Relaxed structures from a DFT study of an O vacancy near the interface of amorphous HfO2 on amorphous InGa3Zn2O8

They can include metastable forms and reference structures, such as a clean host or a free molecule. Learned potentials proposed many of the starting structures, and made any amorphous part.

A periodic cell (Ga60Hf80In20O319Zn40, charge +2), relaxed in HSE06:
519
Lattice="11 11 0 -11 11 0 0 0 25.96" pbc="T T T"
Ga 0.829 4.828 0.143
O 8.172 12.289 0.107
Ga 1.118 15.836 0.098
O 5.72 8.772 0.316
O 0.546 1.264 0.433
O 0.628 12.304 0.405
Ga -9.195 9.306 0.468
Ga 1.675 9.425 0.524
O 4.127 11.032 0.63
O 4.413 5.717 0.746
O -6.69 10.959 0.667
O 4.407 16.736 0.72
O 0.364 19.163 0.675
O -7.581 8.435 0.85
O -0.748 5.85 0.9
O 0.281 8.213 0.916
O 3.198 8.382 0.874
Zn -6.251 12.851 0.987
Zn 4.739 12.875 0.967
O -1.282 17.283 1.044
In -1.283 2.407 1.141
In -1.211 13.365 1.143
O -3.227 9.862 1.241
O 7.902 9.507 1.317
O 1.539 16.692 1.595
In -1.007 20.811 1.568
O 1.735 5.47 1.673
O -3.855 5.85 1.66
Zn -3.96 7.933 1.738
Zn 6.867 7.864 1.699
Zn 7.438 11.436 1.68
Zn -3.657 11.736 1.687
O -3.9 16.916 1.745
Ga 4.541 9.628 1.829
In -1.216 9.705 1.911
O -9.843 10.314 1.957
O 1.057 10.375 2.01
Zn 5.563 15.707 2.006
Ga -6.465 9.714 2.061
Zn -5.383 15.575 2.068
Ga 0.412 6.773 2.244
Ga -9.625 12.24 2.155
Ga 1.407 12.281 2.165
O -7.904 12.992 2.187
O -4.963 13.638 2.213
O 5.846 13.806 2.231
O 3.155 12.902 2.257
Ga 0.259 17.986 2.281
O -2.044 7.698 2.418
In 3.303 17.647 2.361
O 0.491 2.928 2.482
O -2.201 3.697 2.517
In 3.358 6.721 2.476
O 9.403 11.659 2.517
O -1.676 11.772 2.476
O 0.51 13.903 2.473
O -2.283 14.581 2.469
Ga -2.174 16.393 2.507
Ga -2.181 5.614 2.561
Zn 2.588 3.804 2.706
O -5.825 8.023 2.817
O 5.934 10.955 2.839
O 5.129 7.939 2.855
O -5.138 11.024 2.943
O 1.75 18.848 3.045
O 1.64 7.803 3.161
O -0.881 19.466 3.164
O 4.159 4.886 3.388
O 3.489 10.011 3.381
Zn 7.279 14.036 3.446
O -0.474 5.763 3.528
O -7.521 10.174 3.522
Zn 3.129 14.342 3.472
O 4.21 16 3.487
O -0.483 16.687 3.473
Zn -3.579 13.747 3.624
Ga -9.271 9.594 3.677
Ga 1.646 9.629 3.714
Zn 4.158 11.792 3.666
Zn -6.845 12.062 3.664
Ga 0.152 4.096 3.908
Ga 0.298 15.077 3.872
O -0.853 9.627 4.054
O -9.927 11.622 4.087
O 1.217 11.664 4.129
O -2.907 16.943 4.218
O -2.886 6.009 4.323
Ga 6.77 10.533 4.42
In -0.952 1.029 4.522
In -2.057 7.936 4.546
Ga -4.256 10.614 4.489
In -0.905 11.787 4.493
O 1.864 4.24 4.577
O 7.05 8.759 4.632
In -2.07 18.752 4.618
Ga -5.672 7.841 4.683
Ga 5.332 7.789 4.693
O -4.011 8.839 4.733
O 1.944 15.322 4.711
O 3.427 6.856 4.908
O -2.989 11.959 4.933
O 3.402 18.031 4.923
O 8.061 11.747 5.004
O -0.675 13.961 5.019
O -0.803 3.047 5.075
O 3.672 13.017 5.084
O -4.452 14.499 5.122
O 6.618 14.506 5.137
Ga 3.428 5.011 5.18
O -7.356 12.918 5.265
Ga 3.495 16.242 5.285
O 1.496 20.263 5.516
Ga -3.843 5.166 5.588
O 1.626 9.274 5.565
Ga -3.839 16.117 5.562
O -5.22 6.38 5.71
O 5.887 6.4 5.726
O 5.776 11.184 5.84
O -5.153 11.258 5.962
In -9.118 12.169 6.009
In 1.901 12.264 6.014
Ga 2.72 7.976 6.159
Zn -5.991 13.851 6.218
Zn 5.033 13.896 6.153
Ga 2.724 19.122 6.213
O 4.541 8.638 6.335
O -6.45 8.705 6.383
O -0.259 0.296 6.517
O -1.29 7.875 6.466
O -1.306 18.889 6.495
Zn -0.024 9.329 6.613
O -0.202 11.328 6.559
Ga 7.355 11.993 6.744
Zn -0.018 20.311 6.748
O 4.04 4.497 6.849
Ga -3.556 12.117 6.754
Ga -0.544 14.398 6.787
Ga -0.557 3.407 6.861
O 4.063 15.504 6.878
Ga 4.714 10.329 7.067
Ga -6.252 10.39 7.119
O 1.028 2.57 7.309
O -0.47 5.141 7.338
O -3.086 5.185 7.289
O 1.066 13.642 7.317
O -0.469 16.14 7.318
O -3.059 16.159 7.251
Zn -5.353 7.248 7.407
Zn 5.648 7.203 7.42
O -8.015 10.917 7.361
O 3.031 11.035 7.35
O 6.279 13.252 7.54
O -1.918 2.329 7.584
Ga -1.893 6.603 7.642
O -4.691 13.308 7.592
O -1.915 13.328 7.559
O 2.021 7.4 7.734
Ga -1.898 17.578 7.672
O 8.285 10.73 7.783
O -2.711 10.76 7.771
O 2.01 18.46 7.754
O -3.616 7.649 8.224
O 7.396 7.616 8.234
Ga -1.101 11.636 8.19
Ga 9.867 11.659 8.18
Zn 0.9 5.891 8.347
Zn 0.909 16.89 8.322
O 5.79 10.397 8.522
O 0.403 9.794 8.637
O -5.227 10.41 8.617
In -3.338 3.576 8.662
In -3.314 14.592 8.687
O 0.397 20.794 8.669
Ga 4.193 4.654 8.791
Ga 7.427 9.392 8.848
Ga 4.207 15.659 8.809
O -6.464 6.647 8.89
O 4.536 6.646 8.897
Ga -3.557 9.418 8.853
Ga -8.805 10.309 8.924
Ga 2.185 10.345 8.863
Zn 1.776 2.635 9.012
Zn 1.768 13.652 9.034
O -0.812 6.896 9.23
Zn -5.513 12.518 9.21
Zn 5.448 12.504 9.174
O -7.236 13.855 9.154
O 3.768 13.862 9.169
O -0.814 17.885 9.24
Ga 2.848 7.385 9.457
O 3.456 9.181 9.52
Ga 2.85 18.38 9.483
O 2.376 5.451 9.622
O -7.543 9.165 9.611
O -4.995 15.624 9.556
O 6.011 15.623 9.575
O 2.363 16.461 9.62
Ga -0.273 8.693 10.004
O -9.051 11.761 9.967
O 1.952 11.767 9.96
O -1.1 11.984 10.02
O 9.885 11.975 10.016
Ga -0.293 19.691 10.035
O -2.054 9.319 10.119
O 8.925 9.31 10.118
O 7.154 13.046 10.076
O -3.817 13.052 10.111
In -4.684 6.642 10.186
In 6.307 6.621 10.201
O -2.142 4.153 10.432
O -4.573 8.835 10.479
O 6.39 8.835 10.458
O -2.154 15.163 10.452
O 1.347 7.835 10.603
O 1.324 18.826 10.617
O 1.121 3.134 10.749
Ga -1.457 5.859 10.691
Ga -6.132 9.88 10.695
Ga 4.818 9.86 10.678
Ga -1.464 16.863 10.712
O -6.169 11.698 10.798
O 4.813 11.672 10.764
O 1.114 14.139 10.768
Ga -2.679 11.935 11.023
Ga 8.294 11.944 11.004
Zn 0.479 11.442 11.121
Zn -10.533 11.454 11.122
O -2.867 6.853 11.169
In -7.693 12.982 11.204
In 3.312 12.983 11.21
O -2.875 17.862 11.176
Ga 1.844 4.779 11.423
Ga 1.833 15.786 11.432
Zn 7.237 14.489 11.541
Zn -3.753 14.471 11.58
O 3.542 3.997 11.707
O -0.027 5.316 11.69
Ga -3.045 8.806 11.676
Ga 7.92 8.825 11.663
O 3.531 15.006 11.701
O -0.049 16.302 11.719
O 5.08 6.639 11.875
O -5.924 6.668 11.86
O 0.09 9.597 11.853
O 0.072 20.596 11.853
In -0.726 3.153 12.031
In -0.719 14.144 12.066
O -3.288 10.685 12.217
O 7.677 10.697 12.197
O 4.444 9.316 12.364
O -6.467 9.361 12.402
Ga 1.135 8.032 12.494
O -2.623 13.101 12.513
O 8.358 13.109 12.488
Ga 4.727 16.051 12.523
Ga 1.121 19.026 12.504
Ga 4.727 5.03 12.555
O -0.014 1.301 12.804
O 2.111 6.316 12.832
O -0.008 12.279 12.812
O 2.094 17.311 12.829
O -8.197 11.934 12.916
O 2.821 11.954 12.936
O -4.756 15.114 13.008
O 6.236 15.126 12.968
Zn -5.297 8.039 13.191
Zn 5.664 8.042 13.169
O 1.286 3.72 13.323
O 7.561 8.262 13.344
O 1.267 14.705 13.338
O -0.407 7.398 13.404
O -3.395 8.242 13.365
O -0.422 18.383 13.414
Zn -0.604 10.419 13.471
Zn 10.391 10.44 13.46
Zn -7.545 10.221 13.62
Zn 3.442 10.217 13.624
O -1.288 4.203 13.814
Hf 0.257 5.518 13.873
O -1.292 15.181 13.873
Hf 0.249 16.501 13.895
Hf 1.567 1.935 14.097
O 2.091 8.608 14.073
Hf -3.572 11.798 14.102
Hf 7.419 11.814 14.082
Hf 1.548 12.922 14.116
O 2.099 19.61 14.058
O 4.317 5.227 14.403
O 4.308 16.239 14.368
Zn -2.075 7.46 14.527
Zn -2.092 18.474 14.465
Hf 3.174 6.908 14.71
O -2.054 10.689 14.739
O 8.937 10.695 14.725
O 5.727 13.034 14.701
Hf 3.185 17.919 14.705
O -5.261 13.022 14.751
O -6.075 7.926 14.971
O 4.913 7.933 14.956
O -10.436 10.829 15.039
Hf 5.76 15.026 15.033
O 0.552 10.83 15.079
Hf -5.229 15.008 15.067
O 6.116 10.622 15.236
O -4.856 10.612 15.277
O 8.472 13.144 15.335
O 1.664 5.663 15.374
O -2.536 13.127 15.369
O 1.683 16.648 15.367
O -7.679 10.559 15.521
O 3.308 10.57 15.521
O -7.965 13.405 15.502
O 3.001 13.421 15.514
O -3.659 5.071 15.598
O -0.909 5.948 15.623
O 0.397 2.224 15.741
O -3.636 16.025 15.661
O -0.888 16.916 15.659
Hf -1.854 4.096 15.813
O 0.361 13.245 15.755
Hf -1.818 15.057 15.883
Hf 1.584 9.449 16.144
Hf -9.414 9.475 16.137
Hf -1.055 11.856 16.124
Hf 9.955 11.873 16.093
Hf -6.38 11.955 16.137
Hf 4.591 11.995 16.095
O -3.039 18.902 16.087
O -3.031 7.89 16.159
Hf -4.823 8.849 16.422
Hf 6.16 8.863 16.379
O 2.713 7.666 16.599
O 2.697 18.664 16.596
O 0.004 8.117 16.72
O 0.018 19.113 16.654
O 5.416 14.949 17.016
Hf 1.843 2.986 17.141
O -0.037 4.108 17.07
Hf 0.686 6.198 17.087
O -5.56 14.993 17.081
O -0.026 15.109 17.141
Hf 0.721 17.214 17.061
Hf 1.821 13.985 17.171
O 5.504 7.184 17.544
O -0.912 10.401 17.528
O 10.172 10.389 17.458
O -5.515 7.197 17.56
O -5.009 12.219 17.627
O 5.94 12.217 17.587
Hf -1.847 19.545 17.615
O -2.558 4.252 17.722
Hf -4.149 5.617 17.793
Hf -1.86 8.489 17.753
O 7.516 9.742 17.799
O -2.529 15.33 17.83
Hf -4.181 16.603 17.807
O -1.468 1.798 17.895
O -6.058 9.737 17.895
O -3.517 9.67 17.911
O 4.956 9.7 17.885
O -8.804 10.065 17.892
O 2.172 10.064 17.89
O -7.463 12.879 17.887
O -1.457 12.889 17.898
O 3.494 12.869 17.891
O 2.19 4.817 18.009
O 2.199 15.831 18.018
Hf -7.312 8.101 18.42
Hf 3.694 8.066 18.433
O 1.089 1.76 18.531
O 1.052 12.737 18.563
O -2.763 17.927 18.631
O -2.754 6.822 18.677
Hf -5.685 13.826 18.823
Hf 5.278 13.842 18.785
Hf -0.94 3.611 18.901
O -0.237 5.731 18.917
O -0.221 16.787 18.894
O 1.669 7.48 18.984
Hf -0.939 14.695 18.981
O 1.658 18.531 18.988
Hf 6.388 10.914 19.142
Hf -4.567 10.927 19.209
Hf 10.073 11.366 19.253
Hf -8.296 11.498 19.298
Hf -0.905 11.47 19.253
Hf 2.672 11.472 19.306
O 6.053 15.774 19.406
O -0.869 8.375 19.548
O -4.846 15.751 19.496
O -0.858 19.509 19.457
O 3.863 6.427 19.665
O 3.826 17.468 19.67
O -4.045 13.129 19.836
O 6.897 13.101 19.808
Hf 1.791 5.592 19.912
Hf 1.789 16.64 19.911
O -6.335 11.933 19.988
O 4.63 11.91 19.976
O -7.726 9.417 20.099
O 3.279 9.4 20.075
O -2.612 10.803 20.103
O 8.32 10.789 20.073
O -10.185 10.791 20.157
O 0.774 10.752 20.161
O 0.741 3.869 20.324
O -2.137 4.473 20.278
O 0.77 14.901 20.323
Hf -1.533 17.659 20.253
O -1.089 2.023 20.443
Hf -1.543 6.455 20.435
O -6.777 14.428 20.448
O 4.183 14.421 20.411
Hf 0.949 8.744 20.492
O -1.113 13.119 20.494
O -2.004 15.662 20.532
Hf 1.002 19.789 20.505
O 6.123 9.637 20.776
O -4.846 9.718 20.898
O -8.597 12.582 21.129
O 2.366 12.557 21.142
Hf 4.731 16.308 21.146
Hf 4.753 5.31 21.187
O 0.398 6.744 21.27
O -2.929 7.642 21.329
Hf 7.593 14.234 21.304
Hf -3.41 14.326 21.324
O 0.356 17.813 21.263
Hf 0.596 2.254 21.516
O -2.823 18.607 21.503
Hf 0.596 13.311 21.556
O 2.671 5.567 21.733
Hf 8.026 9.613 21.728
O 2.638 16.598 21.738
Hf 4.376 9.023 21.845
Hf -2.885 9.604 21.773
O -0.773 20.529 21.814
Hf -6.604 9.034 21.859
O -0.715 9.406 21.924
O -4.385 4.881 21.971
O 5.236 7.144 22.031
O -5.719 7.154 22.019
Hf -6.763 12.998 22.004
Hf 4.233 12.96 21.956
O 2.274 8.398 22.094
O -4.309 15.99 22.072
O 2.282 19.429 22.136
O -1.893 5.649 22.506
O 4.336 10.92 22.513
O -6.716 10.959 22.525
O 6.233 13.103 22.544
O -4.754 13.201 22.538
O 4.229 14.925 22.848
O -2.283 2.708 22.914
Hf -3.777 6.655 22.936
O -6.743 14.973 22.916
Hf 1.603 6.742 23.033
O -2.318 13.879 22.987
O 0.508 3.401 23.146
Hf -3.92 17.788 23.084
Hf 1.608 17.767 23.07
O 0.419 0.907 23.224
O 0.384 11.946 23.227
O 0.548 14.448 23.193
O 6.788 8.842 23.293
O -3.868 8.71 23.427
O 8.568 10.639 23.44
O -2.341 10.746 23.42
O -1.939 17.05 23.558
Hf -0.379 21.128 23.637
Hf -0.331 10.121 23.71
Hf -1.314 4.265 23.825
O 0.262 19.198 23.876
O 0.407 8.189 24.005
O -6.764 8.912 23.997
O 4.104 8.858 24.001
O 3.189 12.63 23.967
O -7.819 12.705 24.029
Hf -1.254 15.254 24.017
O 3.023 6.281 24.424
Hf 7.108 13.091 24.428
O 3.095 17.311 24.374
O 0.27 5.75 24.47
O -5.212 5.92 24.49
Hf 3.965 10.812 24.544
Hf -3.91 13.244 24.463
O 5.749 6.024 24.564
Hf -7.039 10.855 24.553
O 0.362 16.8 24.631
Hf 1.261 2.084 24.7
O -2.595 6.679 24.736
O -4.898 11.34 24.7
Hf 1.335 13.061 24.684
Hf 4.207 15.442 24.709
Hf 4.087 4.434 24.803
O 6.11 11.21 24.781
O 1.843 10.37 24.93
O -2.954 3.87 25.002
O -9.053 10.359 24.951
Hf 7.466 9.665 25.07
Hf -3.496 9.906 25.078
O -3.097 18.526 25.137
O -2.943 14.988 25.176
Hf -1.027 18.326 25.224
Hf -0.837 7.338 25.347
Hf -6.4 7.439 25.329
O 5.447 13.943 25.341
Hf 4.425 7.43 25.382
O -1.438 9.375 25.354
O -5.587 14.016 25.428
O -1.386 20.524 25.383
O -0.333 3.437 25.543
O 2.296 3.756 25.496
O 2.442 14.708 25.451
O -0.253 14.559 25.666
Zn -3.727 5.427 25.775
Zn -3.722 16.6 25.816
O -4.783 8.414 25.939
O -2.785 12.329 25.916
